Relaxed structures from a DFT study of CH3 adsorbed on Al/Sc-terminated Al3Sc(111) precovered with 9.5 C per nm²

They can include metastable forms and reference structures, such as a clean host or a free molecule. Learned potentials proposed many of the starting structures, and made any amorphous part.

A slab (Al48C12H3Sc16), relaxed in rev-vdW-DF2 with the first 32 atoms held:
79
Lattice="11.5808 0 0 -5.7904 10.0292 0 0 0 25" pbc="T T F"
Sc 0 0 6
Al 2.895 0 6
Sc 5.79 0 6
Al 8.686 0 6
Al -1.448 2.507 6
Al 1.448 2.507 6
Al 4.343 2.507 6
Al 7.238 2.507 6
Sc -2.895 5.015 6
Al 0 5.015 6
Sc 2.895 5.015 6
Al 5.79 5.015 6
Al -4.343 7.522 6
Al -1.448 7.522 6
Al 1.448 7.522 6
Al 4.343 7.522 6
Al 1.448 0.836 8.364
Al 4.343 0.836 8.364
Al 7.238 0.836 8.364
Al 10.133 0.836 8.364
Sc 0 3.343 8.364
Al 2.895 3.343 8.364
Sc 5.79 3.343 8.364
Al 8.686 3.343 8.364
Al -1.448 5.85 8.364
Al 1.448 5.85 8.364
Al 4.343 5.85 8.364
Al 7.238 5.85 8.364
Sc -2.895 8.358 8.364
Al 0 8.358 8.364
Sc 2.895 8.358 8.364
Al 5.79 8.358 8.364
Al 5.672 1.666 10.589
Al 2.95 6.746 10.575
Al 1.322 9.33 10.649
Al 1.609 4.205 10.698
Al -2.873 6.703 10.69
Sc 8.692 1.606 10.787
Al 0.092 1.741 10.781
Al 7.186 4.14 10.802
Al -1.543 4.198 10.815
Sc 0.14 6.674 10.754
Al -4.437 9.119 10.776
Al -1.421 9.14 10.758
Sc 2.897 1.513 10.869
Al 4.342 4.111 10.864
Al 4.325 9.122 10.927
Sc 5.762 6.574 11.125
C 10.402 0.827 12.024
C -1.463 5.855 11.982
C 8.477 3.393 12.198
C 3.779 7.588 12.247
C 7.425 0.127 12.665
Al 1.885 8.196 12.871
Al 1.842 2.976 12.988
Sc 2.871 5.673 13.113
Al -3.154 9.206 13.129
Sc 5.133 0.608 13.22
Al 9.953 2.574 13.199
Al 0.013 4.957 13.159
Sc 8.304 5.589 13.221
Al -0.978 7.386 13.284
Al 7.446 2.073 13.385
Al 5.576 4.473 13.357
C 2.84 1.208 13.455
C 0.896 6.682 13.479
Al 9.268 0.138 13.557
Sc 0.437 0.842 13.585
Al 5.212 7.949 13.579
C 0.086 3.109 13.791
C 6.218 6.26 13.81
C 5.713 2.587 13.95
C -2.651 7.62 14.169
Al 3.855 2.722 14.406
Al 7.286 7.393 15.158
C 6.869 7.65 17.058
H 5.788 7.61 17.257
H -4.329 8.615 17.424
H 7.351 6.86 17.658

A slab (Al48C12H3Sc16), relaxed in rev-vdW-DF2 with the first 32 atoms held:
79
Lattice="11.5808 0 0 -5.7904 10.0292 0 0 0 25" pbc="T T F"
Sc 0 0 6
Al 2.895 0 6
Sc 5.79 0 6
Al 8.686 0 6
Al -1.448 2.507 6
Al 1.448 2.507 6
Al 4.343 2.507 6
Al 7.238 2.507 6
Sc -2.895 5.015 6
Al 0 5.015 6
Sc 2.895 5.015 6
Al 5.79 5.015 6
Al -4.343 7.522 6
Al -1.448 7.522 6
Al 1.448 7.522 6
Al 4.343 7.522 6
Al 1.448 0.836 8.364
Al 4.343 0.836 8.364
Al 7.238 0.836 8.364
Al 10.133 0.836 8.364
Sc 0 3.343 8.364
Al 2.895 3.343 8.364
Sc 5.79 3.343 8.364
Al 8.686 3.343 8.364
Al -1.448 5.85 8.364
Al 1.448 5.85 8.364
Al 4.343 5.85 8.364
Al 7.238 5.85 8.364
Sc -2.895 8.358 8.364
Al 0 8.358 8.364
Sc 2.895 8.358 8.364
Al 5.79 8.358 8.364
Al 5.682 1.678 10.584
Al 2.957 6.74 10.594
Al 1.325 9.323 10.625
Al 1.615 4.2 10.697
Sc 0.132 6.65 10.746
Al -2.891 6.695 10.707
Al -4.445 9.142 10.722
Al -1.401 9.149 10.719
Sc 8.685 1.597 10.81
Al 0.079 1.742 10.791
Al -1.557 4.179 10.816
Al 7.184 4.171 10.813
Sc 2.906 1.527 10.863
Al 4.351 4.143 10.865
Al 4.338 9.109 10.979
Sc 5.753 6.637 11.4
C -1.484 5.832 11.976
C 10.395 0.812 12.055
C 8.469 3.394 12.208
C 3.742 7.585 12.288
C 7.399 0.139 12.642
Al 1.845 8.195 12.836
Al 1.802 2.951 12.981
Al -3.02 9.322 12.952
Sc 5.163 0.642 13.221
Al 9.946 2.545 13.217
Al -0.025 4.926 13.151
Sc 2.795 5.653 13.186
Al -0.977 7.382 13.221
Al 5.599 4.447 13.348
Sc 8.314 5.604 13.296
C 2.88 1.261 13.396
Al 7.466 2.078 13.428
C 0.85 6.674 13.417
Al 9.235 0.104 13.571
Sc 0.439 0.74 13.571
C 6.232 6.263 13.699
C 0.073 3.081 13.819
C 5.733 2.595 14.001
Al 4.657 7.563 14.069
C -2.606 7.74 14.107
Al 3.855 2.754 14.362
Al -4.447 7.824 14.536
H 3.019 5.715 15.479
C 3.476 6.732 15.507
H 2.688 7.413 15.861
H 4.226 6.628 16.312

A slab (Al48C12H3Sc16), relaxed in rev-vdW-DF2 with the first 32 atoms held:
79
Lattice="11.5808 0 0 -5.7904 10.0292 0 0 0 25" pbc="T T F"
Sc 0 0 6
Al 2.895 0 6
Sc 5.79 0 6
Al 8.686 0 6
Al -1.448 2.507 6
Al 1.448 2.507 6
Al 4.343 2.507 6
Al 7.238 2.507 6
Sc -2.895 5.015 6
Al 0 5.015 6
Sc 2.895 5.015 6
Al 5.79 5.015 6
Al -4.343 7.522 6
Al -1.448 7.522 6
Al 1.448 7.522 6
Al 4.343 7.522 6
Al 1.448 0.836 8.364
Al 4.343 0.836 8.364
Al 7.238 0.836 8.364
Al 10.133 0.836 8.364
Sc 0 3.343 8.364
Al 2.895 3.343 8.364
Sc 5.79 3.343 8.364
Al 8.686 3.343 8.364
Al -1.448 5.85 8.364
Al 1.448 5.85 8.364
Al 4.343 5.85 8.364
Al 7.238 5.85 8.364
Sc -2.895 8.358 8.364
Al 0 8.358 8.364
Sc 2.895 8.358 8.364
Al 5.79 8.358 8.364
Al 5.835 1.77 10.567
Al 1.441 4.16 10.619
Al 4.164 4.263 10.694
Sc 5.797 6.537 10.749
Al -2.835 6.732 10.74
Al 2.806 6.679 10.66
Al -1.371 9.226 10.7
Al 1.505 9.269 10.691
Sc 2.988 1.625 10.792
Al 0.056 1.675 10.787
Al 4.285 9.125 10.76
Al -4.474 9.181 10.832
Al 7.254 4.044 10.937
Al -1.391 4.171 10.878
Sc 0.031 6.705 10.885
Sc 8.782 1.638 11.222
C 7.48 5.774 11.977
C 0.107 8.664 11.971
C 1.351 0.761 12.148
C 5.549 8.248 12.16
C 6.715 2.508 12.282
C 4.525 5.001 12.768
Al 4.782 3.045 12.861
Al -2.816 9.814 13.045
Sc 5.885 0.586 13.106
Sc 11.132 0.132 13.221
Sc 2.135 5.097 13.166
Al 7.039 7.456 13.24
Al 1.757 7.914 13.191
Al 4.333 6.987 13.266
Al -0.876 3.049 13.371
Sc -2.435 5.652 13.383
C 3.875 1.474 13.49
Al 2.031 2.124 13.478
Al -0.836 7.832 13.467
Al 6.38 5.051 13.562
C -2.728 7.964 13.639
C 9.477 1.536 13.667
Al 8.031 2.902 13.739
C 0.482 6.48 13.848
C 0.927 3.482 14.119
Al 8.374 0.108 14.325
Al -0.039 4.94 14.931
H 5.755 0.477 15.472
C 6.799 0.86 15.498
H 6.725 1.917 15.809
H 7.231 0.336 16.376

A slab (Al48C12H3Sc16), relaxed in rev-vdW-DF2 with the first 32 atoms held:
79
Lattice="11.5808 0 0 -5.7904 10.0292 0 0 0 25" pbc="T T F"
Sc 0 0 6
Al 2.895 0 6
Sc 5.79 0 6
Al 8.686 0 6
Al -1.448 2.507 6
Al 1.448 2.507 6
Al 4.343 2.507 6
Al 7.238 2.507 6
Sc -2.895 5.015 6
Al 0 5.015 6
Sc 2.895 5.015 6
Al 5.79 5.015 6
Al -4.343 7.522 6
Al -1.448 7.522 6
Al 1.448 7.522 6
Al 4.343 7.522 6
Al 1.448 0.836 8.364
Al 4.343 0.836 8.364
Al 7.238 0.836 8.364
Al 10.133 0.836 8.364
Sc 0 3.343 8.364
Al 2.895 3.343 8.364
Sc 5.79 3.343 8.364
Al 8.686 3.343 8.364
Al -1.448 5.85 8.364
Al 1.448 5.85 8.364
Al 4.343 5.85 8.364
Al 7.238 5.85 8.364
Sc -2.895 8.358 8.364
Al 0 8.358 8.364
Sc 2.895 8.358 8.364
Al 5.79 8.358 8.364
Al 5.69 1.625 10.633
Al -1.445 4.27 10.671
Al -2.894 6.673 10.677
Sc 0.058 6.713 10.678
Al -1.501 9.161 10.709
Al 4.441 9.232 10.716
Sc 8.645 1.7 10.774
Al 0.029 1.779 10.802
Al 7.232 4.109 10.759
Al 1.657 4.255 10.799
Sc 5.785 6.584 10.796
Al 2.9 6.844 10.828
Al -4.338 9.134 10.784
Al 4.416 4.083 10.857
Al 1.366 9.3 10.901
Sc 2.869 1.588 10.953
C -1.52 5.832 11.994
C 10.293 0.864 12.054
C 4.212 7.718 12.138
C 1.643 5.974 12.232
C 7.975 3.209 12.631
C 1.633 9.659 13
Al 9.826 2.627 13.145
Al 0.024 5.073 13.079
Sc 5.179 0.242 13.187
Sc 8.187 5.524 13.157
Sc 3.723 5.721 13.245
Al 3.591 9.436 13.153
Al 1.975 3.077 13.273
Al 1.212 7.711 13.316
Al 5.848 7.808 13.292
Al -1.337 7.367 13.408
Al -3.337 9.116 13.44
Al 6.055 3.81 13.457
Sc 0.356 0.924 13.563
C 2.682 1.094 13.569
C 0.046 3.191 13.606
Al 7.524 1.509 13.801
C 5.994 5.808 13.895
C 5.747 2.063 14.309
C -3.013 7.389 14.352
Al 3.9 2.325 14.594
Al 7.052 6.76 15.401
C 6.577 6.861 17.296
H 5.495 7.009 17.431
H 6.849 5.925 17.81
H 7.107 7.685 17.796

A slab (Al48C11Sc16), relaxed in rev-vdW-DF2 with the first 32 atoms held:
75
Lattice="11.5808 0 0 -5.7904 10.0292 0 0 0 25" pbc="T T F"
Sc 0 0 6
Al 2.895 0 6
Sc 5.79 0 6
Al 8.686 0 6
Al -1.448 2.507 6
Al 1.448 2.507 6
Al 4.343 2.507 6
Al 7.238 2.507 6
Sc -2.895 5.015 6
Al 0 5.015 6
Sc 2.895 5.015 6
Al 5.79 5.015 6
Al -4.343 7.522 6
Al -1.448 7.522 6
Al 1.448 7.522 6
Al 4.343 7.522 6
Al 1.448 0.836 8.364
Al 4.343 0.836 8.364
Al 7.238 0.836 8.364
Al 10.133 0.836 8.364
Sc 0 3.343 8.364
Al 2.895 3.343 8.364
Sc 5.79 3.343 8.364
Al 8.686 3.343 8.364
Al -1.448 5.85 8.364
Al 1.448 5.85 8.364
Al 4.343 5.85 8.364
Al 7.238 5.85 8.364
Sc -2.895 8.358 8.364
Al 0 8.358 8.364
Sc 2.895 8.358 8.364
Al 5.79 8.358 8.364
Al 5.835 1.76 10.549
Al 1.442 4.149 10.622
Al 4.164 4.261 10.713
Sc 5.801 6.541 10.736
Al 2.809 6.663 10.658
Al -1.344 9.221 10.711
Al 1.504 9.264 10.688
Sc 2.993 1.614 10.799
Al 0.052 1.659 10.794
Al -2.836 6.735 10.757
Al 4.284 9.126 10.763
Al -4.474 9.172 10.829
Al 7.254 4.049 10.941
Al -1.392 4.163 10.863
Sc 0.027 6.684 10.856
Sc 8.771 1.653 11.255
C 7.468 5.766 11.983
C 0.128 8.618 11.988
C 1.357 0.741 12.149
C 5.559 8.24 12.146
C 6.711 2.516 12.257
C 4.513 4.996 12.833
Al 4.777 3.034 12.89
Sc 5.868 0.578 13.03
Al -2.812 9.791 13.048
Sc 11.148 0.1 13.24
Sc 2.128 5.064 13.187
Al 4.319 7.009 13.229
Al 7.039 7.437 13.239
Al 1.733 7.871 13.154
Al -0.901 3.046 13.362
Sc -2.454 5.609 13.38
C 3.871 1.456 13.498
Al 2.023 2.097 13.49
Al -0.832 7.79 13.481
C 9.492 1.511 13.618
Al 6.389 5.019 13.573
C -2.723 7.932 13.62
Al 7.93 2.77 13.851
C 0.499 6.457 13.888
C 0.908 3.454 14.116
Al 8.402 0.086 14.315
Al -0.047 4.913 14.948
